Relaxed structures from a DFT study of an adlayer of C2H5 on Al-terminated RuAl(100)

They can include metastable forms and reference structures, such as a clean host or a free molecule. Learned potentials proposed many of the starting structures, and made any amorphous part.

A slab (Al48C24H60Ru36), relaxed in rev-vdW-DF2 with the first 48 atoms held:
168
Lattice="10.7907 0 0 -4.1503 9.9606 0 0 0 27.5" pbc="T T F"
Al 0 0 6
Al 4.15 0.83 6
Al 8.3 1.66 6
Al 1.66 2.49 6
Al 5.81 3.32 6
Al -0.83 4.15 6
Al 3.32 4.98 6
Al 7.471 5.81 6
Al 0.83 6.64 6
Al 4.98 7.471 6
Al -1.66 8.3 6
Al 2.49 9.131 6
Ru 2.075 0.415 7.496
Ru 6.225 1.245 7.496
Ru -0.415 2.075 7.496
Ru 3.735 2.905 7.496
Ru 7.886 3.735 7.496
Ru 1.245 4.565 7.496
Ru 5.395 5.395 7.496
Ru -1.245 6.225 7.496
Ru 2.905 7.056 7.496
Ru 7.055 7.886 7.496
Ru 0.415 8.716 7.496
Ru 4.565 9.546 7.496
Al 0 0 8.993
Al 4.15 0.83 8.993
Al 8.3 1.66 8.993
Al 1.66 2.49 8.993
Al 5.81 3.32 8.993
Al -0.83 4.15 8.993
Al 3.32 4.98 8.993
Al 7.471 5.81 8.993
Al 0.83 6.64 8.993
Al 4.98 7.471 8.993
Al -1.66 8.3 8.993
Al 2.49 9.131 8.993
Ru 2.075 0.415 10.489
Ru 6.225 1.245 10.489
Ru -0.415 2.075 10.489
Ru 3.735 2.905 10.489
Ru 7.886 3.735 10.489
Ru 1.245 4.565 10.489
Ru 5.395 5.395 10.489
Ru -1.245 6.225 10.489
Ru 2.905 7.056 10.489
Ru 7.055 7.886 10.489
Ru 0.415 8.716 10.489
Ru 4.565 9.546 10.489
Al 0.017 0.014 11.977
Al 4.148 0.824 11.987
Al 8.289 1.658 11.989
Al 1.673 2.503 12.008
Al 5.819 3.325 11.983
Al -0.838 4.15 11.991
Al 3.318 4.95 11.98
Al 7.481 5.824 12.008
Al 0.826 6.653 11.973
Al 4.978 7.464 11.984
Al -1.67 8.292 11.993
Al 2.498 9.138 12.006
Ru 2.085 0.406 13.522
Ru 6.216 1.287 13.513
Ru -0.419 2.078 13.46
Ru 3.771 2.872 13.505
Ru 7.879 3.725 13.519
Ru 1.237 4.621 13.501
Ru 5.389 5.393 13.466
Ru -1.217 6.212 13.503
Ru 2.902 7.003 13.481
Ru 7.041 7.942 13.504
Ru 0.405 8.718 13.469
Ru 4.603 9.534 13.478
Al 1.55 2.561 14.937
Al 7.365 5.876 14.934
Al 2.428 9.084 14.899
Al 8.369 1.576 14.981
Al -0.886 4.16 15.039
Al 3.384 4.88 14.987
Al 4.882 7.481 15.024
Al -1.601 8.223 15.006
Al 0.018 0.04 15.088
Al 4.111 0.829 15.07
Al 5.829 3.354 15.126
Al 0.856 6.658 15.1
H 6.762 0.614 16.578
H 1.778 0.112 16.747
H 2.039 5.388 16.726
H -3.162 8.538 16.727
H -0.53 1.425 16.755
H 2.282 1.636 16.831
C 9.19 1.647 16.835
H 7.019 2.099 16.768
H 9.2 2.746 16.805
H 7.542 3.706 16.815
H 5.291 4.793 16.757
C 4.214 4.971 16.838
H 8.254 5.113 16.813
H -0.587 5.739 16.839
H 4.162 6.065 16.786
H 2.569 7.051 16.808
H 0.271 7.972 16.758
H -0.676 9.38 16.827
C 2.632 9.502 16.802
H 4.269 2.444 16.852
C 1.787 2.604 16.899
H 2.624 3.308 16.872
C 7.641 6.011 16.886
C 1.683 6.41 16.937
H -2.39 6.796 16.855
C -0.774 8.287 16.858
H 5.318 8.986 16.852
H 3.695 9.311 16.879
C -3.349 9.608 16.909
C 4.323 1.362 17.03
C 6.641 3.107 16.963
H 0.433 4.347 17.005
C -0.614 4.651 16.994
H 6.151 7.495 16.987
C 5.145 7.909 16.982
H 5.383 1.172 17.11
H 0.898 9.178 18.059
C 1.972 9.266 18.135
C 8.687 1.207 18.198
H 0.064 2.49 18.224
C 3.735 4.533 18.211
H 5.905 5.795 18.194
C 6.96 6.035 18.238
C -1.257 7.888 18.245
H 7.622 1.34 18.323
C 1.125 2.708 18.251
H 2.671 4.674 18.348
H 8.892 0.161 18.397
H 2.807 0.46 18.386
C 3.706 1.074 18.41
H 3.941 3.487 18.409
H 8.687 3.734 18.363
C -1.246 4.405 18.375
C 1.298 6.402 18.425
H -1.088 6.836 18.448
H 3.695 6.987 18.381
C 4.517 7.697 18.363
H -2.312 8.063 18.396
C -3.698 9.749 18.399
C 6.3 3.124 18.463
H -0.027 0.721 18.649
H 2.33 8.367 18.611
H 1.241 3.704 18.681
H 0.703 5.532 18.698
H 7.045 7.018 18.709
H 0.748 7.274 18.747
H 6.439 8.946 18.745
H 6.338 0.121 18.844
H 5.692 2.267 18.764
H 5.788 4.015 18.796
H -1.596 5.334 18.822
H 4.134 8.626 18.784
H 3.426 1.996 18.926
H 7.411 5.333 18.943
H 9.167 1.777 19.014
H 1.571 2.025 18.98
H 4.223 5.106 19.019
H -0.735 8.451 19.038
H -2.807 9.709 19.036
H 4.403 0.573 19.085
H 7.21 3.072 19.075
H -0.55 3.991 19.106
H 2.186 6.371 19.071
H 5.24 7.333 19.1

A slab (Al48C24H60Ru36), relaxed in rev-vdW-DF2 with the first 48 atoms held:
168
Lattice="10.7907 0 0 -4.1503 9.9606 0 0 0 27.5" pbc="T T F"
Al 0 0 6
Al 4.15 0.83 6
Al 8.3 1.66 6
Al 1.66 2.49 6
Al 5.81 3.32 6
Al -0.83 4.15 6
Al 3.32 4.98 6
Al 7.471 5.81 6
Al 0.83 6.64 6
Al 4.98 7.471 6
Al -1.66 8.3 6
Al 2.49 9.131 6
Ru 2.075 0.415 7.496
Ru 6.225 1.245 7.496
Ru -0.415 2.075 7.496
Ru 3.735 2.905 7.496
Ru 7.886 3.735 7.496
Ru 1.245 4.565 7.496
Ru 5.395 5.395 7.496
Ru -1.245 6.225 7.496
Ru 2.905 7.056 7.496
Ru 7.055 7.886 7.496
Ru 0.415 8.716 7.496
Ru 4.565 9.546 7.496
Al 0 0 8.993
Al 4.15 0.83 8.993
Al 8.3 1.66 8.993
Al 1.66 2.49 8.993
Al 5.81 3.32 8.993
Al -0.83 4.15 8.993
Al 3.32 4.98 8.993
Al 7.471 5.81 8.993
Al 0.83 6.64 8.993
Al 4.98 7.471 8.993
Al -1.66 8.3 8.993
Al 2.49 9.131 8.993
Ru 2.075 0.415 10.489
Ru 6.225 1.245 10.489
Ru -0.415 2.075 10.489
Ru 3.735 2.905 10.489
Ru 7.886 3.735 10.489
Ru 1.245 4.565 10.489
Ru 5.395 5.395 10.489
Ru -1.245 6.225 10.489
Ru 2.905 7.056 10.489
Ru 7.055 7.886 10.489
Ru 0.415 8.716 10.489
Ru 4.565 9.546 10.489
Al 4.159 0.84 11.992
Al 8.298 1.656 11.976
Al 1.648 2.502 12.002
Al 5.8 3.318 11.979
Al -0.817 4.162 12.009
Al 3.342 4.98 11.991
Al 7.485 5.809 11.981
Al 0.827 6.645 11.98
Al 4.987 7.474 12.008
Al -1.672 8.309 11.972
Al 2.482 9.12 11.999
Al 6.643 9.941 11.994
Ru 2.095 0.428 13.477
Ru 6.241 1.251 13.479
Ru -0.451 2.032 13.494
Ru 3.738 2.923 13.508
Ru 7.882 3.74 13.46
Ru 1.269 4.607 13.488
Ru 5.44 5.382 13.5
Ru -1.244 6.282 13.527
Ru 2.907 7.038 13.491
Ru 7.088 7.854 13.498
Ru 0.367 8.699 13.484
Ru 4.559 9.559 13.514
Al 1.551 2.552 14.944
Al -0.915 4.138 14.925
Al 4.107 0.828 14.99
Al 5.88 3.256 14.986
Al 0.883 6.655 15.032
Al 4.924 7.441 14.986
Al 2.344 9.159 14.95
Al -4.075 9.858 14.971
Al 8.263 1.645 15.096
Al 3.422 4.975 15.066
Al 7.434 5.83 15.077
Al -1.656 8.352 15.145
H 9.561 0.528 16.733
H 4.378 2.376 16.705
H 7.791 3.192 16.705
H 1.769 5.138 16.66
H -0.538 5.551 16.716
H 4.963 8.951 16.737
C 0.827 0.011 16.85
H 7.558 0.001 16.843
H 0.647 1.087 16.763
H 2.481 1.822 16.785
H 9.825 2.223 16.825
C 6.726 3.41 16.825
H 4.755 3.951 16.774
H 6.711 4.507 16.801
H 2.606 6.637 16.82
H -0.258 7.309 16.807
H 3.088 8.256 16.793
H 0.017 8.991 16.85
H -2.232 9.899 16.794
H 5.494 1.085 16.921
C 4.423 1.297 16.899
C 1.895 2.735 16.896
H 2.652 3.523 16.866
H 0.326 4.081 16.876
C -0.688 4.476 16.86
H 4.958 5.657 16.864
C 1.604 6.201 16.882
H -3.036 7.458 16.868
C 5.111 7.881 16.915
C 2.599 9.223 16.906
C 9.038 1.463 16.959
C 4.197 4.87 16.959
C 7.719 6.368 17.013
H 6.188 7.79 16.974
C -0.787 8.253 16.983
H -2.019 6.116 17.059
H 2.748 0.821 18.244
C 6.265 2.973 18.203
C -1.335 4.247 18.207
H 8.381 4.154 18.158
C -3.789 9.543 18.226
C 3.8 1.081 18.278
H 0.346 2.119 18.315
C 1.252 2.72 18.273
C 1.095 6.264 18.324
H 3.462 7.347 18.274
C 4.525 7.558 18.282
C 2.038 9.299 18.301
H 5.932 9.622 18.349
H 6.408 1.912 18.369
H 5.216 3.163 18.376
C 3.751 4.766 18.424
H 6.269 5.408 18.392
C 7.116 6.093 18.401
H 0.031 6.446 18.409
H 1.084 8.799 18.395
C 8.715 1.368 18.459
C -1.196 8.221 18.465
H -3.531 8.518 18.46
H 6.071 0.363 18.645
H 0.994 3.717 18.62
H 3.247 3.823 18.642
H 8.176 0.451 18.71
H -0.962 3.358 18.699
H 4.986 6.701 18.748
H -1.774 7.332 18.723
H 3.098 5.562 18.752
H -1.757 9.083 18.792
H 4.275 0.301 18.858
H 3.877 1.989 18.891
H 8.154 2.201 18.855
H -1.114 5.075 18.897
H 1.264 5.325 18.856
H 1.599 7.038 18.909
H 6.773 7.008 18.883
H 0.818 0.207 19.015
H 1.924 2.309 19.039
H 6.805 3.503 19.006
H 4.675 8.395 18.983
H 2.711 8.838 19.036
H 9.64 1.344 19.052
H 4.618 4.806 19.101
H 7.845 5.67 19.095
H -0.318 8.198 19.124

A slab (Al48C24H60Ru36), relaxed in rev-vdW-DF2 with the first 48 atoms held:
168
Lattice="10.7907 0 0 -4.1503 9.9606 0 0 0 27.5" pbc="T T F"
Al 0 0 6
Al 4.15 0.83 6
Al 8.3 1.66 6
Al 1.66 2.49 6
Al 5.81 3.32 6
Al -0.83 4.15 6
Al 3.32 4.98 6
Al 7.471 5.81 6
Al 0.83 6.64 6
Al 4.98 7.471 6
Al -1.66 8.3 6
Al 2.49 9.131 6
Ru 2.075 0.415 7.496
Ru 6.225 1.245 7.496
Ru -0.415 2.075 7.496
Ru 3.735 2.905 7.496
Ru 7.886 3.735 7.496
Ru 1.245 4.565 7.496
Ru 5.395 5.395 7.496
Ru -1.245 6.225 7.496
Ru 2.905 7.056 7.496
Ru 7.055 7.886 7.496
Ru 0.415 8.716 7.496
Ru 4.565 9.546 7.496
Al 0 0 8.993
Al 4.15 0.83 8.993
Al 8.3 1.66 8.993
Al 1.66 2.49 8.993
Al 5.81 3.32 8.993
Al -0.83 4.15 8.993
Al 3.32 4.98 8.993
Al 7.471 5.81 8.993
Al 0.83 6.64 8.993
Al 4.98 7.471 8.993
Al -1.66 8.3 8.993
Al 2.49 9.131 8.993
Ru 2.075 0.415 10.489
Ru 6.225 1.245 10.489
Ru -0.415 2.075 10.489
Ru 3.735 2.905 10.489
Ru 7.886 3.735 10.489
Ru 1.245 4.565 10.489
Ru 5.395 5.395 10.489
Ru -1.245 6.225 10.489
Ru 2.905 7.056 10.489
Ru 7.055 7.886 10.489
Ru 0.415 8.716 10.489
Ru 4.565 9.546 10.489
Al 5.804 3.317 11.944
Al 0.824 6.638 11.944
Al 6.634 9.958 11.944
Al 4.13 0.799 11.999
Al 8.305 1.659 11.993
Al 1.688 2.523 11.997
Al -0.85 4.119 11.999
Al 3.325 4.979 11.993
Al 7.498 5.843 11.996
Al 4.96 7.439 11.999
Al -1.656 8.3 11.993
Al 2.518 9.164 11.997
Ru 1.992 0.402 13.532
Ru 6.215 1.326 13.521
Ru -0.357 2.043 13.456
Ru 3.777 2.866 13.478
Ru 7.802 3.723 13.532
Ru 1.234 4.646 13.521
Ru 5.453 5.363 13.456
Ru -1.203 6.186 13.478
Ru 2.822 7.043 13.532
Ru 7.045 7.967 13.521
Ru 0.473 8.684 13.456
Ru 4.607 9.507 13.478
Al 8.442 1.561 14.916
Al 3.462 4.881 14.916
Al -1.519 8.201 14.916
Al 4.049 0.789 14.952
Al 1.615 2.605 14.961
Al -0.931 4.109 14.952
Al 7.425 5.925 14.961
Al 4.879 7.429 14.953
Al 2.445 9.245 14.961
Al 10.692 0.03 15.264
Al 5.712 3.35 15.264
Al 0.732 6.671 15.264
H 6.951 1.607 16.649
H 7.766 3.17 16.589
H 1.972 4.928 16.649
H 2.786 6.489 16.588
H -3.009 8.247 16.649
H -2.195 9.81 16.588
C 9.601 1.36 16.74
H 9.304 2.42 16.656
C 4.621 4.68 16.74
H 4.326 5.741 16.656
C -0.359 8 16.74
H -0.655 9.061 16.656
H -0.102 1.553 16.765
H 4.484 2.103 16.844
H 2.923 2.945 16.815
H 5.709 4.873 16.765
H -0.495 5.423 16.844
H -2.056 6.263 16.815
H 0.728 8.193 16.765
H 5.315 8.743 16.845
H 3.753 9.586 16.815
H 5.363 0.622 16.882
C 4.351 1.017 16.928
H 2.11 1.46 16.888
C 1.917 2.532 16.933
C 6.813 2.686 16.856
H 0.384 3.942 16.882
C -0.629 4.337 16.928
H 7.921 4.78 16.888
C 7.729 5.852 16.933
C 1.833 6.007 16.856
H 6.193 7.261 16.882
C 5.181 7.657 16.928
H 2.941 8.101 16.888
C 2.748 9.173 16.933
C -3.148 9.326 16.856
C 9.112 0.858 18.088
C 4.131 4.178 18.088
C -0.849 7.498 18.088
H 8.073 1.115 18.221
H 4.206 3.106 18.225
H 3.093 4.435 18.221
H -0.774 6.426 18.225
H -1.888 7.755 18.22
H 5.036 9.746 18.225
C 3.781 0.717 18.308
C -1.199 4.036 18.308
C 4.611 7.357 18.309
H 2.723 0.91 18.413
C 1.478 2.848 18.36
C 6.625 2.88 18.366
H 8.534 4.229 18.413
C 1.645 6.201 18.365
C 7.287 6.168 18.359
H 3.553 7.55 18.413
C -3.335 9.521 18.365
C 2.307 9.489 18.359
H 6.264 0.582 18.541
H 1.284 3.902 18.541
H 7.094 7.222 18.54
H 0.663 0.606 18.616
H 0.567 2.325 18.644
H -1.056 3.005 18.603
H 6.473 3.926 18.617
H 6.377 5.645 18.642
H 4.755 6.326 18.604
H 1.492 7.246 18.617
H 1.396 8.965 18.642
H -0.226 9.646 18.604
H 5.772 2.33 18.761
H 0.791 5.651 18.761
H 6.602 8.971 18.761
H 9.656 1.301 18.936
H 7.498 2.567 18.95
H 4.676 4.622 18.936
H 2.517 5.888 18.95
H -0.305 7.942 18.936
H -2.462 9.208 18.949
H 4.276 1.312 19.097
H 2.246 2.555 19.09
H -0.704 4.632 19.097
H 8.055 5.875 19.09
H 5.106 7.953 19.097
H 3.075 9.195 19.09
